Relaxed structures: F-43m SiGe(110) on Pm-3m RbCaF3(110)

4 cells of SiGe(110) on 3 of RbCaF3(110), with [1-10] along [1-11]; the film is strained by −1.7% and −1.7% in the plane and +1.2% along its normal. The learned potential PET-MAD placed the film on the substrate, for up to three pairs of terminations. DFT then relaxed up to 6 Å on each side of the interface, with the rest of the substrate held and the rest of the film rigid, and the same atoms of each slab alone.

The interface (Ca18F54Ge48H8Rb18Si48), relaxed in r2SCAN+rVV10:
194
Lattice="4.4376 6.2758 0 -8.8753 6.2758 0 0 0 56" pbc="T T F"
F -2.216 1.978 6.739
F -6.654 8.254 6.739
F -2.216 8.254 6.739
F -4.434 5.999 7.639
F 0.004 5.999 7.639
F -4.434 12.275 7.639
Rb 0.003 3.101 7.845
Ca -6.652 6.368 7.762
Ca -2.214 6.368 7.762
Ca 2.224 6.368 7.762
Rb -4.435 9.377 7.845
Rb 0.003 9.377 7.845
F -2.219 4.557 9.126
F 2.219 4.557 9.126
F -2.219 10.833 9.126
F -6.662 7.575 9.573
F -2.224 7.575 9.573
F 2.213 7.575 9.573
Ca -2.217 3.124 10.863
F -4.436 3.17 10.885
F 0.002 3.17 10.885
Ca -6.654 9.4 10.863
F -4.436 9.446 10.885
Ca -2.217 9.4 10.863
Rb -4.436 6.248 10.956
Rb 0.001 6.248 10.956
Rb -4.437 12.524 10.956
F -2.219 1.569 12.454
F -6.656 4.707 12.454
F -2.219 4.707 12.454
F 2.219 4.707 12.454
F -6.656 7.845 12.454
F -2.219 7.845 12.454
F 0 0 14.023
Rb -4.438 3.138 14.023
Rb 0 3.138 14.023
Ca -6.656 6.276 14.023
F -4.438 6.276 14.023
Ca -2.219 6.276 14.023
F 0 6.276 14.023
Ca 2.219 6.276 14.023
Rb -4.438 9.414 14.023
F -2.219 1.569 15.592
F -6.657 4.707 15.592
F -2.219 4.707 15.592
F 2.219 4.707 15.592
F -6.656 7.845 15.592
F -2.219 7.845 15.592
Rb 0 0 17.161
F -4.438 3.138 17.161
Ca -2.219 3.138 17.161
F 0 3.138 17.161
Ca 2.219 3.138 17.161
Rb -4.438 6.276 17.161
Rb 0 6.276 17.161
F -4.438 9.414 17.161
Ca -2.219 9.414 17.161
F -2.219 1.569 18.73
F -6.656 4.707 18.73
F -2.219 4.707 18.73
F 2.219 4.707 18.73
F -6.656 7.845 18.73
F -2.219 7.845 18.73
F -4.427 6.261 20.169
F 0.007 6.316 20.218
Rb -4.401 9.419 20.194
Rb 0.002 9.404 20.239
Ca -6.66 6.287 20.267
Ca -2.202 6.263 20.278
Ca 2.214 6.283 20.33
F 4.431 6.273 20.272
Rb -0.014 3.142 20.357
F -6.593 4.681 21.758
F -2.221 1.595 21.937
F -2.255 7.806 21.858
F 2.099 4.748 21.982
F -2.099 4.779 21.972
F -6.606 7.752 21.959
F -4.443 9.499 22.922
F -4.423 3.161 23.025
Rb -4.455 6.199 22.998
F 0.051 2.86 23.175
Rb -0.012 6.511 23.214
Rb -4.431 12.531 23.233
Ca -2.243 9.438 23.353
Ca -6.589 9.372 23.484
Ca -2.196 3.209 23.559
F -2.583 11.2 24.772
F 2.973 4.669 25.043
F -3.417 4.709 25.09
Ge -0.093 4.473 26.042
Ge 2.19 7.591 26.042
Ge -4.541 7.686 26.046
Si -2.101 8.064 26.024
Si -4.274 5.328 26.425
Si 2.159 5.23 26.453
Ge -1.923 10.434 26.466
Si -0.17 2.214 26.721
Ge -1.036 7.536 28.136
Si -0.935 5.148 28.228
Si -5.376 8.25 28.205
Si 1.234 8.307 28.175
Si -3.221 11.408 28.236
Ge -3.17 4.398 28.303
Ge -7.611 7.499 28.29
Ge -5.458 10.618 28.262
Si 0.105 2.011 30.247
Ge 0.129 4.38 30.217
Si -4.308 5.155 30.245
Si 2.362 5.152 30.235
Ge -4.312 7.519 30.213
Ge 2.303 7.521 30.184
Si -2.059 8.261 30.195
Ge -2.101 10.632 30.214
Ge -3.207 4.369 32.197
Si -0.969 5.141 32.197
Ge -7.644 7.507 32.197
Ge -0.988 7.507 32.197
Si -5.406 8.279 32.197
Si 1.25 8.279 32.197
Ge -5.426 10.645 32.197
Si -3.187 11.417 32.197
Si 0.141 2.003 34.176
Ge 0.121 4.369 34.176
Si -4.297 5.141 34.176
Si 2.36 5.141 34.176
Ge -4.316 7.507 34.176
Ge 2.34 7.507 34.176
Si -2.078 8.279 34.176
Ge -2.097 10.645 34.176
Ge -3.207 4.369 36.155
Si -0.969 5.141 36.156
Ge -7.644 7.507 36.155
Ge -0.988 7.507 36.155
Si -5.406 8.279 36.156
Si 1.25 8.279 36.156
Ge -5.426 10.645 36.155
Si -3.187 11.417 36.156
Si 0.141 2.003 38.135
Ge 0.121 4.369 38.135
Si -4.297 5.141 38.135
Si 2.36 5.141 38.135
Ge -4.316 7.507 38.135
Ge 2.34 7.507 38.135
Si -2.078 8.279 38.135
Ge -2.097 10.645 38.135
Ge -3.207 4.369 40.114
Si -0.969 5.141 40.114
Ge -7.644 7.507 40.114
Ge -0.988 7.507 40.114
Si -5.406 8.279 40.114
Si 1.25 8.279 40.114
Ge -5.426 10.645 40.114
Si -3.187 11.417 40.114
Si 0.141 2.003 42.093
Ge 0.121 4.369 42.093
Si -4.297 5.141 42.093
Si 2.36 5.141 42.093
Ge -4.316 7.507 42.093
Ge 2.34 7.507 42.093
Si -2.078 8.279 42.093
Ge -2.097 10.645 42.093
Ge -3.207 4.37 44.069
Si -0.968 5.141 44.07
Ge -7.645 7.508 44.069
Ge -0.988 7.508 44.069
Si -5.405 8.279 44.07
Si 1.251 8.279 44.07
Ge -5.426 10.646 44.069
Si -3.187 11.417 44.07
Si 0.143 2.003 46.049
Ge 0.12 4.372 46.045
Si -4.295 5.141 46.049
Si 2.362 5.141 46.049
Ge -4.317 7.51 46.045
Ge 2.339 7.51 46.045
Si -2.076 8.279 46.049
Ge -2.099 10.648 46.045
Ge -3.192 4.359 48.002
Si -0.97 5.143 48.015
Ge -7.629 7.497 48.002
Ge -0.973 7.497 48.002
Si -5.407 8.281 48.015
Si 1.249 8.281 48.015
Ge -5.41 10.635 48.002
Si -3.189 11.419 48.015
H 0.491 1.755 49.23
H -0.222 4.617 49.195
H -3.947 4.893 49.23
H 2.71 4.893 49.23
H -4.66 7.755 49.195
H 1.996 7.755 49.195
H -1.728 8.031 49.23
H -2.441 10.893 49.195

The strained slab of F-43m SiGe(110) alone (Ge48H8Si48), relaxed in r2SCAN+rVV10:
104
Lattice="4.4376 6.2758 0 -8.8753 6.2758 0 0 0 38.4" pbc="T T F"
Ge -0.09 4.556 7.551
Ge -4.529 7.692 7.55
Ge 2.128 7.694 7.551
Ge -2.31 10.83 7.55
Si -0.224 2.297 8.334
Si -4.663 5.433 8.334
Si 1.995 5.435 8.334
Si -2.444 8.571 8.334
Si -0.939 5.156 9.79
Si -5.376 8.294 9.79
Si 1.28 8.294 9.79
Si -3.157 11.432 9.79
Ge -3.196 4.398 9.869
Ge -7.633 7.537 9.869
Ge -0.977 7.536 9.868
Ge -5.414 10.674 9.869
Ge 0.112 4.411 11.822
Ge -4.326 7.549 11.822
Ge 2.33 7.548 11.822
Ge -2.107 10.687 11.822
Si 0.14 2.037 11.864
Si -4.298 5.175 11.864
Si 2.359 5.175 11.863
Si -2.079 8.313 11.863
Ge -3.2 4.396 13.828
Si -0.962 5.168 13.828
Ge -7.638 7.534 13.828
Ge -0.981 7.534 13.828
Si -5.4 8.306 13.828
Si 1.257 8.306 13.828
Ge -5.419 10.671 13.828
Si -3.181 11.444 13.828
Si 0.147 2.03 15.807
Ge 0.128 4.396 15.807
Si -4.29 5.168 15.807
Si 2.366 5.168 15.807
Ge -4.31 7.534 15.807
Ge 2.347 7.534 15.807
Si -2.072 8.306 15.807
Ge -2.091 10.672 15.807
Ge -3.2 4.396 17.786
Si -0.962 5.168 17.786
Ge -7.638 7.534 17.786
Ge -0.981 7.534 17.786
Si -5.4 8.306 17.786
Si 1.257 8.306 17.786
Ge -5.419 10.671 17.786
Si -3.181 11.444 17.786
Si 0.147 2.03 19.765
Ge 0.128 4.396 19.765
Si -4.29 5.168 19.765
Si 2.366 5.168 19.765
Ge -4.31 7.534 19.765
Ge 2.347 7.534 19.765
Si -2.072 8.306 19.765
Ge -2.091 10.672 19.765
Ge -3.2 4.396 21.744
Si -0.962 5.168 21.745
Ge -7.638 7.534 21.744
Ge -0.981 7.534 21.744
Si -5.4 8.306 21.745
Si 1.257 8.306 21.745
Ge -5.419 10.671 21.744
Si -3.181 11.444 21.745
Si 0.147 2.03 23.724
Ge 0.128 4.396 23.724
Si -4.29 5.168 23.724
Si 2.366 5.168 23.724
Ge -4.31 7.534 23.724
Ge 2.347 7.534 23.724
Si -2.072 8.306 23.724
Ge -2.091 10.672 23.724
Ge -3.201 4.397 25.7
Si -0.961 5.168 25.7
Ge -7.638 7.535 25.7
Ge -0.982 7.535 25.7
Si -5.399 8.306 25.7
Si 1.258 8.306 25.7
Ge -5.419 10.673 25.7
Si -3.18 11.444 25.7
Si 0.149 2.03 27.68
Ge 0.127 4.399 27.676
Si -4.288 5.168 27.68
Si 2.368 5.168 27.68
Ge -4.311 7.537 27.676
Ge 2.345 7.537 27.676
Si -2.069 8.306 27.68
Ge -2.092 10.675 27.676
Ge -3.185 4.386 29.633
Si -0.963 5.17 29.646
Ge -7.623 7.524 29.633
Ge -0.966 7.524 29.633
Si -5.401 8.308 29.646
Si 1.256 8.308 29.646
Ge -5.404 10.662 29.633
Si -3.182 11.446 29.646
H -0.216 4.644 30.826
H -4.653 7.782 30.826
H 2.003 7.782 30.826
H -2.435 10.92 30.826
H 0.498 1.782 30.861
H -3.94 4.92 30.861
H 2.716 4.92 30.861
H -1.721 8.058 30.861
